Relaxed crystal structures

Cs2CuAuH6 (I4/mmm), relaxed in r2SCAN:
{"group": "I4/mmm", "cell": {"a": 6.14, "c": 9.502}, "sites": [["Cs", "4d", 0, 0.5, 0.25], ["Cu", "2a", 0, 0, 0], ["Au", "2b", 0, 0, 0.5], ["H", "4e", 0, 0, 0.1616], ["H", "8h", 0.3106, 0.3106, 0]]}

Cs2RuPbH6 (Fm-3m), relaxed in r2SCAN:
{"group": "Fm-3m", "cell": {"a": 8.542}, "sites": [["Cs", "8c", 0.25, 0.25, 0.25], ["Ru", "4a", 0, 0, 0], ["Pb", "4b", 0.5, 0.5, 0.5], ["H", "24e", 0.2093, 0, 0]]}

Cs2CoTlH6 (Fm-3m), relaxed in r2SCAN:
{"group": "Fm-3m", "cell": {"a": 8.608}, "sites": [["Cs", "8c", 0.25, 0.25, 0.25], ["Co", "4a", 0, 0, 0], ["Tl", "4b", 0.5, 0.5, 0.5], ["H", "24e", 0.1839, 0, 0]]}

Cs2ScTlH6 (Fm-3m), relaxed in r2SCAN:
{"group": "Fm-3m", "cell": {"a": 9.26}, "sites": [["Cs", "8c", 0.25, 0.25, 0.25], ["Sc", "4a", 0, 0, 0], ["Tl", "4b", 0.5, 0.5, 0.5], ["H", "24e", 0.217, 0, 0]]}

Cs2TlAlH6 (Fm-3m), relaxed in PBE0:
{"group": "Fm-3m", "cell": {"a": 8.851}, "sites": [["Cs", "8c", 0.25, 0.25, 0.25], ["Al", "4a", 0, 0, 0], ["Tl", "4b", 0.5, 0.5, 0.5], ["H", "24e", 0.2017, 0, 0]]}

Cs2MgCdH6 (Fm-3m), relaxed in PBE0:
{"group": "Fm-3m", "cell": {"a": 8.548}, "sites": [["Cs", "8c", 0.25, 0.25, 0.25], ["Mg", "4a", 0, 0, 0], ["Cd", "4b", 0.5, 0.5, 0.5], ["H", "24e", 0.2479, 0, 0]]}

Cs2CaCdH6 (Fm-3m), relaxed in PBE0:
{"group": "Fm-3m", "cell": {"a": 8.893}, "sites": [["Cs", "8c", 0.25, 0.25, 0.25], ["Ca", "4a", 0, 0, 0], ["Cd", "4b", 0.5, 0.5, 0.5], ["H", "24e", 0.2631, 0, 0]]}

Cs2NaTlH6 (Fm-3m), relaxed in PBE0:
{"group": "Fm-3m", "cell": {"a": 8.924}, "sites": [["Cs", "8c", 0.25, 0.25, 0.25], ["Tl", "4a", 0, 0, 0], ["Na", "4b", 0.5, 0.5, 0.5], ["H", "24e", 0.2267, 0, 0]]}

Cs2MgCdH6 (P-3m1), relaxed in PBE0:
{"group": "P-3m1", "cell": {"a": 6.443, "c": 5.313}, "sites": [["Cs", "2d", "1/3", "2/3", 0.7548], ["Mg", "1a", 0, 0, 0], ["Cd", "1b", 0, 0, 0.5], ["H", "6i", 0.1391, 0.8609, 0.2422]]}

Cs2NaGaH6 (Fm-3m), relaxed in r2SCAN:
{"group": "Fm-3m", "cell": {"a": 8.577}, "sites": [["Cs", "8c", 0.25, 0.25, 0.25], ["Ga", "4a", 0, 0, 0], ["Na", "4b", 0.5, 0.5, 0.5], ["H", "24e", 0.2092, 0, 0]]}
